Relaxed structures: P63/mmc La(0001) on R-3m Bi2Te3(0001)

4 cells of La(0001) on 3 of Bi2Te3(0001), with [2-1-10] along [10-10]; the film is strained by +1.5% and +1.5% in the plane and −1.5% along its normal. The learned potential PET-MAD placed the film on the substrate, for up to three pairs of terminations. DFT then relaxed up to 6 Å on each side of the interface, with the rest of the substrate held and the rest of the film rigid, and the same atoms of each slab alone.

The strained slab of P63/mmc La(0001) alone (La16), relaxed in r2SCAN+rVV10:
16
Lattice="0 7.6092 0 -6.5898 -3.8046 0 0 0 21.6" pbc="T T F"
La -5.837 -1.772 6.477
La -2.542 0.131 6.477
La -5.837 2.033 6.477
La -2.542 3.935 6.477
La -3.637 -1.768 9.267
La -0.342 0.134 9.267
La -3.637 2.036 9.267
La -0.342 3.939 9.267
La -5.82 -1.778 12.335
La -2.525 0.124 12.335
La -5.82 2.026 12.335
La -2.525 3.929 12.335
La -4.735 0.13 15.071
La -1.44 2.032 15.071
La -4.735 3.935 15.071
La -1.44 5.837 15.071
